Relaxed structures from a DFT study of the reaction O-H* + O-SiH2I* → (O)2SiH2* + HI (later ligand exchange; following O-H* + SiH2I2 → O-SiH2I* + HI; the grafted Si is bonded to one O of the surface) on hydroxylated α-Al2O3(0001), with 15.3 bridging OH per nm²

They can include metastable forms and reference structures, such as a clean host or a free molecule. Learned potentials proposed many of the starting structures, and made any amorphous part.

A slab (Al49H22IO84Si), relaxed in r2SCAN+rVV10 with the first 35 atoms held:
157
Lattice="12.5758 0 0 -6.2879 10.891 0 0 0 22.5" pbc="T T F"
Al 0.001 0 6
Al 8.085 1.556 6
Al 3.594 3.112 6
Al -0.897 4.668 6
Al 7.187 6.224 6
Al 2.696 7.78 6
Al -1.796 9.335 6
O 11.002 0.59 6.137
O 1.299 1.069 6.137
O 3.871 1.453 6.137
O 6.511 2.146 6.137
O 9.383 2.625 6.137
O -0.621 3.009 6.137
O 2.019 3.702 6.137
O 4.892 4.181 6.137
O 7.464 4.565 6.137
O -2.472 5.258 6.137
O 0.401 5.737 6.137
O 2.972 6.121 6.137
O 5.612 6.814 6.137
O -4.091 7.293 6.137
O -1.519 7.677 6.137
O 1.121 8.369 6.137
O 3.994 8.848 6.137
O 6.565 9.233 6.137
O -3.37 9.925 6.137
O -0.498 10.404 6.137
O 2.074 10.789 6.137
Al 5.391 1.038 7.002
Al 0.899 2.594 7.002
Al 8.984 4.149 7.002
Al 4.492 5.705 7.002
Al 0.001 7.261 7.002
Al -4.491 8.817 7.002
Al 3.594 10.373 7.002
Al 2.696 0.52 7.283
Al 10.78 2.074 7.28
Al 6.288 3.63 7.281
Al 1.799 5.186 7.282
Al -2.696 6.742 7.278
Al 5.39 8.3 7.282
Al 0.901 9.855 7.28
O 4.28 0.065 8.283
O 6.789 0.557 8.279
O 9.598 0.932 8.277
O -0.214 1.624 8.28
O 2.297 2.12 8.284
O 5.107 2.489 8.282
O 7.867 3.175 8.28
O 10.378 3.669 8.272
O 0.617 4.048 8.284
O 3.375 4.729 8.285
O 5.887 5.223 8.277
O 8.695 5.599 8.274
O -1.115 6.289 8.278
O 1.4 6.782 8.282
O 4.203 7.151 8.28
O 6.971 7.848 8.274
O -3.088 8.339 8.275
O -0.281 8.711 8.283
O 2.476 9.399 8.278
O 4.995 9.897 8.275
O -4.77 10.272 8.277
Al -0.906 4.663 9.14
Al 7.183 6.224 9.144
Al -1.795 9.334 9.148
Al 0.006 0.003 9.157
Al 8.086 1.552 9.153
Al 3.599 3.108 9.156
Al 2.696 7.782 9.155
Al 5.391 1.034 9.619
Al 0.895 2.595 9.618
Al 8.966 4.144 9.609
Al 4.489 5.703 9.615
Al 0.001 7.265 9.604
Al -4.489 8.824 9.606
Al 3.6 10.376 9.61
O 8.303 7.186 10.443
O 3.816 8.739 10.443
O 8.366 0.118 10.459
O 11.191 0.483 10.464
O 1.118 0.971 10.472
O 3.865 1.675 10.462
O 6.694 2.031 10.468
O 9.192 2.518 10.463
O -0.632 3.239 10.455
O 2.2 3.599 10.497
O 4.689 4.08 10.485
O 7.453 4.787 10.463
O -2.3 5.148 10.453
O 0.199 5.646 10.471
O 2.965 6.316 10.482
O 5.805 6.705 10.451
O -1.516 7.893 10.472
O 1.313 8.235 10.484
O 6.576 9.47 10.452
O -3.174 9.814 10.462
O -0.665 10.285 10.478
Al 2.703 0.514 11.403
Al 10.774 2.071 11.388
Al 6.284 3.635 11.403
Al 1.759 5.184 11.375
Al -2.722 6.737 11.373
Al 5.422 8.321 11.384
Al 0.94 9.835 11.379
Al -0.017 0.029 11.738
Al 8.053 1.576 11.726
Al 3.579 3.126 11.735
Al -0.956 4.691 11.701
Al 7.171 6.253 11.711
Al 2.77 7.771 11.73
Al -1.802 9.347 11.712
O 5.124 2.657 12.545
O 6.95 0.406 12.613
O 9.596 1.105 12.566
O -0.43 1.555 12.625
O 2.458 1.992 12.616
O 7.647 3.101 12.624
O 10.507 3.562 12.598
O 0.569 4.242 12.56
O 6.009 5.156 12.597
O 8.694 5.76 12.552
O -1.373 6.203 12.631
H 4.617 6.47 12.636
H -0.768 6.955 12.638
O 4.309 7.385 12.561
O 6.812 7.789 12.587
O -2.953 8.231 12.579
H 7.57 8.395 12.609
O -0.259 8.808 12.611
O 2.295 9.288 12.607
O 5.128 9.792 12.576
O -4.76 10.443 12.568
O -2.196 10.857 12.628
H 4.829 0.599 12.659
H 0.32 2.172 12.658
H 8.403 3.711 12.659
O 3.139 4.627 12.711
O 1.706 6.623 12.705
H 3.054 9.894 12.667
H 0.926 7.129 12.96
H 7.36 0.155 13.445
H -1.687 3.29 13.435
H 5.376 9.421 13.427
H 9.776 1.335 13.477
H 2.807 1.755 13.481
H 5.277 2.809 13.482
H 0.639 4.549 13.468
H 6.299 4.901 13.477
H 8.869 5.982 13.465
H -2.675 7.989 13.464
H -0.162 9.217 13.476
H -4.6 10.668 13.484
Si 2.932 5.135 14.23
H 3.626 6.346 14.668
H 1.578 5.015 14.82
I 4.072 3.41 15.732

A slab (Al49H22IO84Si), relaxed in r2SCAN+rVV10 with the first 35 atoms held:
157
Lattice="12.5758 0 0 -6.2879 10.891 0 0 0 22.5" pbc="T T F"
Al 0.001 0 6
Al 8.085 1.556 6
Al 3.594 3.112 6
Al -0.897 4.668 6
Al 7.187 6.224 6
Al 2.696 7.78 6
Al -1.796 9.335 6
O 11.002 0.59 6.137
O 1.299 1.069 6.137
O 3.871 1.453 6.137
O 6.511 2.146 6.137
O 9.383 2.625 6.137
O -0.621 3.009 6.137
O 2.019 3.702 6.137
O 4.892 4.181 6.137
O 7.464 4.565 6.137
O -2.472 5.258 6.137
O 0.401 5.737 6.137
O 2.972 6.121 6.137
O 5.612 6.814 6.137
O -4.091 7.293 6.137
O -1.519 7.677 6.137
O 1.121 8.369 6.137
O 3.994 8.848 6.137
O 6.565 9.233 6.137
O -3.37 9.925 6.137
O -0.498 10.404 6.137
O 2.074 10.789 6.137
Al 5.391 1.038 7.002
Al 0.899 2.594 7.002
Al 8.984 4.149 7.002
Al 4.492 5.705 7.002
Al 0.001 7.261 7.002
Al -4.491 8.817 7.002
Al 3.594 10.373 7.002
Al 2.696 0.519 7.28
Al 10.779 2.075 7.28
Al 6.289 3.631 7.281
Al 1.797 5.187 7.281
Al -2.695 6.742 7.281
Al 5.391 8.299 7.282
Al 0.899 9.855 7.28
O 4.276 0.066 8.278
O 6.789 0.56 8.277
O 9.598 0.933 8.279
O -0.215 1.622 8.279
O 2.298 2.115 8.276
O 5.107 2.489 8.279
O 7.869 3.177 8.281
O 10.381 3.671 8.275
O 0.616 4.047 8.281
O 3.376 4.736 8.286
O 5.889 5.226 8.277
O 8.7 5.6 8.278
O -1.111 6.287 8.282
O 1.401 6.782 8.282
O 4.203 7.153 8.285
O 6.97 7.845 8.278
O -3.092 8.339 8.275
O -0.281 8.711 8.279
O 2.477 9.402 8.28
O 4.992 9.894 8.276
O -4.775 10.269 8.277
Al 0.002 -0.001 9.15
Al 3.596 3.108 9.149
Al -0.899 4.663 9.149
Al 7.187 6.222 9.15
Al -1.794 9.334 9.149
Al 8.086 1.555 9.154
Al 2.692 7.784 9.151
Al 5.39 1.037 9.611
Al 0.895 2.593 9.609
Al 8.98 4.149 9.612
Al 4.488 5.706 9.615
Al -0.002 7.263 9.613
Al -4.491 8.818 9.608
Al 3.591 10.377 9.612
O 8.36 0.12 10.464
O 11.188 0.48 10.464
O 1.114 0.966 10.465
O 3.871 1.676 10.462
O 6.696 2.033 10.468
O 9.197 2.52 10.467
O -0.626 3.236 10.454
O 2.21 3.585 10.463
O 4.706 4.077 10.47
O 7.463 4.788 10.463
O -2.285 5.147 10.464
O 0.226 5.642 10.483
O 2.957 6.341 10.493
O 5.8 6.701 10.459
O 8.297 7.188 10.462
O -1.526 7.897 10.455
O 1.31 8.25 10.477
O 3.809 8.741 10.457
O 6.566 9.459 10.457
O -3.186 9.814 10.462
O -0.684 10.298 10.459
Al 2.698 0.516 11.386
Al 10.782 2.077 11.387
Al 6.294 3.628 11.389
Al 1.804 5.164 11.382
Al -2.7 6.742 11.385
Al 5.402 8.303 11.376
Al 0.899 9.853 11.391
Al 12.555 0.023 11.722
Al 8.064 1.572 11.73
Al 3.58 3.122 11.721
Al -0.921 4.694 11.72
Al 7.164 6.244 11.721
Al 2.689 7.806 11.723
Al -1.819 9.355 11.717
O 0.632 4.216 12.527
O 4.244 7.328 12.531
O -0.275 8.871 12.538
O 6.935 0.438 12.607
H 4.828 0.592 12.649
O 9.609 1.103 12.566
O -0.419 1.547 12.622
O 2.447 2.004 12.612
H 0.342 2.15 12.63
O 5.118 2.654 12.566
O 7.662 3.097 12.628
O -2.04 3.563 12.606
O 3.175 4.654 12.627
O 6.035 5.113 12.607
H 3.939 5.258 12.63
O 8.704 5.767 12.565
O -1.324 6.216 12.621
H -0.616 6.881 12.622
O 6.768 7.769 12.62
O -2.944 8.225 12.605
H 7.526 8.378 12.647
O 2.28 9.318 12.623
O 5.14 9.784 12.598
O -4.766 10.437 12.562
O -2.219 10.876 12.621
H 8.414 3.712 12.652
H 3.03 9.936 12.659
O 1.607 6.698 12.758
H 2.837 1.712 13.44
H -1.672 3.286 13.448
H 6.418 4.835 13.442
H 4.446 7.5 13.449
H -2.568 7.962 13.449
H 5.505 9.499 13.439
H 7.278 0.149 13.457
H 9.777 1.332 13.48
H 5.296 2.883 13.478
H 0.83 4.298 13.461
H 8.879 6.018 13.472
H -0.122 9.058 13.468
H -4.592 10.666 13.474
Si 1.823 6.473 14.338
H 1.309 5.182 14.847
H 3.194 6.686 14.843
I 0.51 8.055 15.77

A slab (Al49H22IO84Si), relaxed in r2SCAN+rVV10 with the first 35 atoms held:
157
Lattice="12.5758 0 0 -6.2879 10.891 0 0 0 22.5" pbc="T T F"
Al 0.001 0 6
Al 8.085 1.556 6
Al 3.594 3.112 6
Al -0.897 4.668 6
Al 7.187 6.224 6
Al 2.696 7.78 6
Al -1.796 9.335 6
O 11.002 0.59 6.137
O 1.299 1.069 6.137
O 3.871 1.453 6.137
O 6.511 2.146 6.137
O 9.383 2.625 6.137
O -0.621 3.009 6.137
O 2.019 3.702 6.137
O 4.892 4.181 6.137
O 7.464 4.565 6.137
O -2.472 5.258 6.137
O 0.401 5.737 6.137
O 2.972 6.121 6.137
O 5.612 6.814 6.137
O -4.091 7.293 6.137
O -1.519 7.677 6.137
O 1.121 8.369 6.137
O 3.994 8.848 6.137
O 6.565 9.233 6.137
O -3.37 9.925 6.137
O -0.498 10.404 6.137
O 2.074 10.789 6.137
Al 5.391 1.038 7.002
Al 0.899 2.594 7.002
Al 8.984 4.149 7.002
Al 4.492 5.705 7.002
Al 0.001 7.261 7.002
Al -4.491 8.817 7.002
Al 3.594 10.373 7.002
Al 2.695 0.519 7.28
Al 10.78 2.075 7.28
Al 6.289 3.631 7.281
Al 1.798 5.187 7.281
Al -2.695 6.742 7.281
Al 5.391 8.299 7.281
Al 0.899 9.855 7.28
O 4.277 0.065 8.278
O 6.79 0.559 8.278
O 9.597 0.933 8.278
O -0.215 1.622 8.279
O 2.298 2.115 8.275
O 5.107 2.488 8.278
O 7.869 3.177 8.28
O 10.381 3.671 8.276
O 0.616 4.048 8.28
O 3.376 4.735 8.284
O 5.89 5.225 8.274
O 8.7 5.6 8.278
O -1.111 6.288 8.284
O 1.4 6.783 8.282
O 4.203 7.153 8.284
O 6.971 7.845 8.277
O -3.091 8.338 8.276
O -0.281 8.711 8.28
O 2.475 9.402 8.28
O 4.992 9.895 8.276
O -4.775 10.269 8.277
Al 3.596 3.109 9.149
Al 7.185 6.221 9.148
Al -1.794 9.334 9.147
Al 0.002 0 9.151
Al 8.087 1.556 9.152
Al -0.898 4.663 9.15
Al 2.694 7.783 9.153
Al 5.39 1.038 9.611
Al 0.896 2.593 9.61
Al 8.98 4.151 9.611
Al 4.487 5.705 9.616
Al 0.001 7.262 9.613
Al -4.494 8.819 9.608
Al 3.593 10.376 9.611
O 8.362 0.121 10.465
O 11.187 0.482 10.465
O 1.112 0.965 10.465
O 3.871 1.673 10.463
O 6.697 2.032 10.469
O 9.199 2.522 10.466
O -0.624 3.238 10.456
O 2.21 3.582 10.459
O 4.709 4.073 10.463
O 7.463 4.788 10.463
O -2.284 5.148 10.466
O 0.227 5.643 10.488
O 2.951 6.34 10.486
O 5.803 6.701 10.452
O 8.298 7.188 10.459
O -1.521 7.898 10.463
O 1.305 8.253 10.483
O 3.805 8.742 10.455
O 6.564 9.459 10.458
O -3.186 9.815 10.462
O -0.681 10.299 10.463
Al 2.693 0.517 11.387
Al 10.783 2.079 11.387
Al 6.293 3.629 11.391
Al 1.812 5.16 11.393
Al -2.707 6.741 11.38
Al 5.4 8.301 11.381
Al 0.904 9.855 11.387
Al 12.551 0.019 11.726
Al 8.066 1.577 11.725
Al 3.582 3.122 11.718
Al -0.916 4.698 11.722
Al 7.16 6.244 11.719
Al 2.697 7.801 11.724
Al -1.824 9.359 11.711
O 0.633 4.219 12.536
O 4.249 7.322 12.509
O 6.944 0.437 12.611
H 4.818 0.604 12.649
O 9.608 1.109 12.569
O -0.42 1.547 12.623
O 2.445 2.001 12.605
H 0.343 2.149 12.632
O 5.118 2.65 12.569
O 7.662 3.097 12.628
O -2.035 3.568 12.612
O 3.168 4.638 12.617
O 6.032 5.114 12.601
O 8.703 5.767 12.563
O -1.32 6.228 12.623
H -0.637 6.916 12.57
O 6.77 7.768 12.617
O -2.949 8.227 12.598
H 7.524 8.381 12.645
O -0.284 8.877 12.565
O 2.275 9.313 12.632
O 5.13 9.783 12.593
O -4.768 10.436 12.562
O -2.219 10.875 12.625
H 8.411 3.717 12.655
H 3.911 5.264 12.661
H 3.034 9.922 12.672
O 1.622 6.7 12.755
H 7.335 0.162 13.444
H 2.824 1.722 13.442
H -1.649 3.28 13.443
H 4.433 7.425 13.445
H -2.583 7.958 13.443
H 9.773 1.357 13.478
H 5.28 2.906 13.476
H 0.842 4.326 13.464
H 6.389 4.855 13.453
H 8.864 6.021 13.472
H -0.162 9.182 13.465
H 5.449 9.492 13.45
H -4.601 10.668 13.475
Si 1.412 6.713 14.348
H 0.544 7.807 14.827
H 0.874 5.43 14.856
I 3.433 6.994 15.787

A slab (Al49H22IO84Si), relaxed in r2SCAN+rVV10 with the first 35 atoms held:
157
Lattice="12.5758 0 0 -6.2879 10.891 0 0 0 22.5" pbc="T T F"
Al 0.001 0 6
Al 8.085 1.556 6
Al 3.594 3.112 6
Al -0.897 4.668 6
Al 7.187 6.224 6
Al 2.696 7.78 6
Al -1.796 9.335 6
O 11.002 0.59 6.137
O 1.299 1.069 6.137
O 3.871 1.453 6.137
O 6.511 2.146 6.137
O 9.383 2.625 6.137
O -0.621 3.009 6.137
O 2.019 3.702 6.137
O 4.892 4.181 6.137
O 7.464 4.565 6.137
O -2.472 5.258 6.137
O 0.401 5.737 6.137
O 2.972 6.121 6.137
O 5.612 6.814 6.137
O -4.091 7.293 6.137
O -1.519 7.677 6.137
O 1.121 8.369 6.137
O 3.994 8.848 6.137
O 6.565 9.233 6.137
O -3.37 9.925 6.137
O -0.498 10.404 6.137
O 2.074 10.788 6.137
Al 5.39 1.038 7.002
Al 0.899 2.594 7.002
Al 8.984 4.149 7.002
Al 4.492 5.705 7.002
Al 0.001 7.261 7.002
Al -4.49 8.817 7.002
Al 3.594 10.373 7.002
Al 2.695 0.52 7.283
Al 10.78 2.073 7.28
Al 6.288 3.63 7.281
Al 1.799 5.187 7.282
Al -2.696 6.742 7.278
Al 5.39 8.3 7.282
Al 0.901 9.855 7.28
O 4.28 0.065 8.284
O 6.789 0.557 8.279
O 9.598 0.933 8.277
O -0.213 1.624 8.28
O 2.297 2.121 8.284
O 5.108 2.49 8.282
O 7.867 3.175 8.28
O 10.379 3.67 8.273
O 0.617 4.049 8.284
O 3.375 4.73 8.284
O 5.887 5.223 8.277
O 8.695 5.599 8.274
O -1.115 6.289 8.278
O 1.4 6.782 8.282
O 4.204 7.151 8.281
O 6.971 7.848 8.274
O -3.088 8.339 8.276
O -0.281 8.71 8.283
O 2.476 9.399 8.278
O 4.995 9.898 8.275
O -4.77 10.272 8.277
Al -0.905 4.664 9.14
Al 7.183 6.224 9.145
Al -1.794 9.334 9.149
Al 0.006 0.003 9.157
Al 8.086 1.552 9.153
Al 3.599 3.108 9.156
Al 2.696 7.782 9.155
Al 5.391 1.034 9.619
Al 0.895 2.595 9.618
Al 8.967 4.145 9.609
Al 4.49 5.704 9.614
Al 0.001 7.265 9.604
Al -4.488 8.825 9.605
Al 3.6 10.376 9.61
O 8.303 7.186 10.443
O 3.816 8.74 10.443
O 8.367 0.118 10.459
O 11.191 0.483 10.464
O 1.118 0.972 10.473
O 3.866 1.675 10.463
O 6.695 2.031 10.468
O 9.192 2.519 10.463
O -0.632 3.239 10.455
O 2.201 3.6 10.497
O 4.689 4.081 10.484
O 7.453 4.788 10.463
O -2.3 5.148 10.453
O 0.199 5.646 10.47
O 2.965 6.317 10.481
O 5.806 6.705 10.45
O -1.515 7.893 10.472
O 1.314 8.235 10.484
O 6.577 9.471 10.452
O -3.174 9.814 10.462
O -0.665 10.285 10.478
Al 2.703 0.515 11.403
Al 10.774 2.071 11.387
Al 6.283 3.636 11.403
Al 1.759 5.184 11.374
Al -2.722 6.738 11.372
Al 5.423 8.322 11.384
Al 0.94 9.835 11.379
Al -0.016 0.029 11.739
Al 8.054 1.577 11.726
Al 3.579 3.127 11.736
Al -0.956 4.691 11.702
Al 7.171 6.253 11.712
Al 2.771 7.772 11.73
Al -1.802 9.348 11.713
O 5.124 2.659 12.546
O 6.949 0.407 12.612
O 9.596 1.105 12.566
O -0.429 1.555 12.626
O 2.459 1.992 12.617
O 7.647 3.101 12.624
O 10.508 3.562 12.598
O 0.569 4.242 12.559
O 6.009 5.157 12.596
O 8.695 5.759 12.552
O -1.373 6.203 12.631
H 4.618 6.47 12.635
H -0.768 6.955 12.637
O 4.31 7.385 12.56
O 6.813 7.789 12.587
O -2.952 8.23 12.58
H 7.571 8.395 12.609
O -0.259 8.808 12.612
O 2.295 9.288 12.607
O 5.129 9.792 12.576
O -4.759 10.444 12.568
O -2.195 10.857 12.628
H 4.831 0.598 12.659
H 0.321 2.172 12.658
H 8.403 3.711 12.66
O 3.138 4.629 12.71
O 1.706 6.624 12.706
H 3.053 9.896 12.668
H 0.926 7.131 12.959
H 7.355 0.158 13.446
H -1.685 3.287 13.435
H 5.376 9.421 13.427
H 9.774 1.338 13.477
H 2.811 1.754 13.48
H 5.276 2.812 13.483
H 0.64 4.544 13.469
H 6.296 4.902 13.477
H 8.868 5.983 13.465
H -2.672 7.987 13.464
H -0.161 9.214 13.477
H -4.601 10.67 13.484
Si 2.927 5.145 14.227
H 3.615 6.359 14.664
H 1.574 5.014 14.817
I 4.081 3.43 15.733

A slab (Al49H21O84Si), relaxed in r2SCAN+rVV10 with the first 35 atoms held:
155
Lattice="12.5758 0 0 -6.2879 10.891 0 0 0 22.5" pbc="T T F"
Al 0.001 0 6
Al 8.085 1.556 6
Al 3.594 3.112 6
Al -0.897 4.668 6
Al 7.187 6.224 6
Al 2.696 7.78 6
Al -1.796 9.335 6
O 11.002 0.59 6.137
O 1.299 1.069 6.137
O 3.871 1.453 6.137
O 6.511 2.146 6.137
O 9.383 2.625 6.137
O -0.621 3.009 6.137
O 2.019 3.702 6.137
O 4.892 4.181 6.137
O 7.464 4.565 6.137
O -2.472 5.258 6.137
O 0.401 5.737 6.137
O 2.972 6.121 6.137
O 5.612 6.814 6.137
O -4.091 7.293 6.137
O -1.519 7.677 6.137
O 1.121 8.369 6.137
O 3.994 8.848 6.137
O 6.565 9.233 6.137
O -3.37 9.925 6.137
O -0.498 10.404 6.137
O 2.074 10.788 6.137
Al 5.39 1.038 7.002
Al 0.899 2.594 7.002
Al 8.984 4.149 7.002
Al 4.492 5.705 7.002
Al 0.001 7.261 7.002
Al -4.49 8.817 7.002
Al 3.594 10.373 7.002
Al 2.694 0.52 7.284
Al 10.781 2.073 7.282
Al 6.289 3.63 7.279
Al 1.797 5.186 7.28
Al -2.693 6.744 7.279
Al 5.39 8.299 7.282
Al 0.898 9.855 7.28
O 4.273 0.069 8.281
O 6.789 0.558 8.276
O 9.601 0.931 8.278
O -0.216 1.62 8.284
O 2.297 2.119 8.287
O 5.108 2.49 8.279
O 7.871 3.175 8.279
O 10.384 3.67 8.278
O 0.618 4.043 8.282
O 3.376 4.731 8.281
O 5.889 5.227 8.275
O 8.701 5.601 8.272
O -1.117 6.29 8.277
O 1.395 6.782 8.271
O 4.206 7.156 8.279
O 6.969 7.845 8.279
O -3.094 8.342 8.277
O -0.287 8.715 8.274
O 2.484 9.4 8.281
O 4.992 9.891 8.285
O -4.778 10.269 8.283
Al 8.09 1.55 9.148
Al -0.895 4.668 9.149
Al 7.189 6.221 9.136
Al 2.688 7.774 9.144
Al 0 0 9.162
Al 3.599 3.111 9.158
Al -1.798 9.337 9.15
Al 5.384 1.041 9.611
Al 0.9 2.595 9.62
Al 8.988 4.146 9.606
Al 4.483 5.71 9.61
Al -0.006 7.267 9.606
Al -4.498 8.824 9.615
Al 3.595 10.364 9.618
O 7.469 4.79 10.445
O 0.201 5.627 10.447
O 2.951 6.339 10.448
O 1.304 8.275 10.44
O 8.363 0.121 10.462
O 11.185 0.47 10.475
O 1.11 0.967 10.476
O 3.87 1.689 10.47
O 6.698 2.033 10.461
O 9.201 2.519 10.466
O -0.62 3.23 10.469
O 2.211 3.606 10.495
O 4.706 4.08 10.463
O -2.29 5.143 10.465
O 5.794 6.699 10.466
O 8.306 7.188 10.455
O -1.521 7.905 10.461
O 3.812 8.724 10.486
O 6.559 9.448 10.476
O -3.19 9.821 10.47
O -0.688 10.305 10.464
Al 2.694 0.535 11.394
Al 10.785 2.067 11.392
Al 6.297 3.629 11.358
Al 1.775 5.199 11.373
Al -2.686 6.743 11.382
Al 5.386 8.266 11.422
Al 0.896 9.856 11.381
Al 8.066 1.579 11.72
Al 3.584 3.171 11.745
Al -0.924 4.684 11.722
Al 7.192 6.251 11.691
Al 2.674 7.811 11.708
Al -1.827 9.364 11.721
Al 6.256 10.883 11.741
O 1.475 6.698 12.508
O 6.937 0.451 12.608
H 4.825 0.604 12.645
O 9.602 1.102 12.573
O -0.428 1.524 12.637
O 2.461 2.027 12.624
O 5.125 2.676 12.566
O 7.66 3.109 12.615
O -2.039 3.551 12.614
H 8.417 3.72 12.643
O 0.627 4.228 12.569
O 6.046 5.124 12.557
O 8.711 5.763 12.56
O -1.32 6.214 12.617
H -0.568 6.831 12.611
O 6.764 7.743 12.621
O -2.945 8.222 12.606
O -0.286 8.893 12.569
O 2.26 9.317 12.618
O 5.113 9.739 12.597
O -4.766 10.442 12.575
O -2.222 10.887 12.629
H 0.336 2.125 12.662
O 3.231 4.72 12.66
O 4.169 7.257 12.652
H 7.498 8.379 12.659
H 3.022 9.92 12.66
H 7.336 0.162 13.432
H 2.851 1.721 13.446
H -1.647 3.27 13.444
H 6.434 4.845 13.39
H -2.547 7.939 13.432
H 9.766 1.361 13.479
H 5.349 2.87 13.475
H 0.799 4.47 13.479
Si 3.934 5.909 13.548
H 8.859 6.04 13.464
H 1.624 6.589 13.455
H -0.128 9.174 13.47
H 5.359 9.423 13.469
H -4.606 10.669 13.49
H 2.848 6.304 14.531
H 4.938 5.497 14.559

A slab (Al49H21O84Si), relaxed in r2SCAN+rVV10 with the first 35 atoms held:
155
Lattice="12.5758 0 0 -6.2879 10.891 0 0 0 22.5" pbc="T T F"
Al 0.001 0 6
Al 8.085 1.556 6
Al 3.594 3.112 6
Al -0.897 4.668 6
Al 7.187 6.224 6
Al 2.696 7.78 6
Al -1.796 9.335 6
O 11.002 0.59 6.137
O 1.299 1.069 6.137
O 3.871 1.453 6.137
O 6.511 2.146 6.137
O 9.383 2.625 6.137
O -0.621 3.009 6.137
O 2.019 3.702 6.137
O 4.892 4.181 6.137
O 7.464 4.565 6.137
O -2.472 5.258 6.137
O 0.401 5.737 6.137
O 2.972 6.121 6.137
O 5.612 6.814 6.137
O -4.091 7.293 6.137
O -1.519 7.677 6.137
O 1.121 8.369 6.137
O 3.994 8.848 6.137
O 6.565 9.233 6.137
O -3.37 9.925 6.137
O -0.498 10.404 6.137
O 2.074 10.788 6.137
Al 5.39 1.038 7.002
Al 0.899 2.594 7.002
Al 8.984 4.149 7.002
Al 4.492 5.705 7.002
Al 0.001 7.261 7.002
Al -4.49 8.817 7.002
Al 3.594 10.373 7.002
Al 2.694 0.519 7.281
Al 10.78 2.074 7.282
Al 6.289 3.63 7.281
Al 1.796 5.186 7.281
Al -2.695 6.742 7.28
Al 5.39 8.3 7.28
Al 0.9 9.856 7.28
O 4.277 0.068 8.283
O 6.787 0.56 8.281
O 9.598 0.935 8.277
O -0.216 1.625 8.283
O 2.296 2.118 8.281
O 5.107 2.492 8.283
O 7.867 3.175 8.282
O 10.381 3.667 8.282
O 0.611 4.048 8.287
O 3.378 4.728 8.28
O 5.888 5.222 8.279
O 8.699 5.597 8.277
O -1.115 6.289 8.284
O 1.398 6.78 8.281
O 4.208 7.156 8.273
O 6.972 7.844 8.275
O -3.09 8.337 8.275
O -0.287 8.713 8.277
O 2.48 9.403 8.275
O 4.995 9.898 8.275
O -4.773 10.269 8.276
Al 7.188 6.222 9.146
Al -1.798 9.334 9.146
Al 0.004 0 9.157
Al 8.088 1.554 9.154
Al 3.595 3.108 9.153
Al -0.91 4.663 9.164
Al 2.699 7.786 9.15
Al 5.388 1.039 9.616
Al 0.889 2.592 9.615
Al 8.974 4.145 9.618
Al 4.503 5.707 9.604
Al -0.004 7.271 9.6
Al -4.496 8.817 9.606
Al 3.601 10.377 9.611
O 2.988 6.332 10.445
O 8.303 7.18 10.445
O 1.312 8.259 10.448
O 8.364 0.127 10.455
O 11.188 0.483 10.469
O 1.113 0.962 10.462
O 3.868 1.683 10.462
O 6.685 2.036 10.478
O 9.193 2.52 10.474
O -0.612 3.238 10.491
O 2.19 3.608 10.476
O 4.679 4.089 10.495
O 7.451 4.783 10.463
O -2.288 5.134 10.473
O 0.193 5.638 10.475
O 5.806 6.703 10.453
O -1.518 7.892 10.471
O 3.818 8.742 10.45
O 6.568 9.458 10.456
O -3.177 9.81 10.455
O -0.675 10.289 10.474
Al 1.784 5.236 11.296
Al 2.699 0.506 11.376
Al 10.778 2.072 11.402
Al 6.275 3.637 11.407
Al -2.718 6.723 11.373
Al 5.41 8.298 11.405
Al 0.932 9.844 11.36
Al 12.552 0.007 11.735
Al 8.052 1.579 11.728
Al 3.559 3.15 11.734
Al 7.164 6.248 11.712
Al 2.764 7.793 11.733
Al -1.809 9.342 11.712
Al -0.905 4.686 11.767
O 6.936 0.414 12.606
O 9.591 1.104 12.574
O -0.429 1.528 12.637
O 2.432 1.97 12.567
O 5.089 2.674 12.588
O 7.637 3.098 12.635
O -2.04 3.55 12.624
O 6.005 5.147 12.593
O 8.684 5.745 12.553
O -1.406 6.194 12.646
O 1.62 6.669 12.552
O 4.273 7.376 12.592
O 6.804 7.776 12.597
O -2.962 8.227 12.576
H 7.558 8.388 12.608
O -0.265 8.806 12.599
O 2.279 9.313 12.595
O 5.12 9.776 12.579
O -4.76 10.427 12.554
O -2.205 10.857 12.624
H 4.826 0.591 12.655
H 0.332 2.127 12.672
H 8.383 3.721 12.666
O 0.584 4.308 12.727
O 3.027 4.588 12.747
H 4.479 6.441 12.732
H 0.815 7.185 12.669
H 3.033 9.925 12.655
H -0.814 6.942 12.768
H 7.352 0.142 13.428
H 2.755 1.707 13.431
H 5.349 9.417 13.439
H 9.765 1.347 13.483
H 5.258 2.928 13.494
H -1.65 3.281 13.46
H 6.322 4.921 13.469
H 8.88 5.969 13.462
H -2.7 7.993 13.467
H -0.126 9.187 13.469
H -4.597 10.632 13.473
Si 1.782 4.455 13.823
H 1.904 3.23 14.665
H 1.664 5.551 14.806
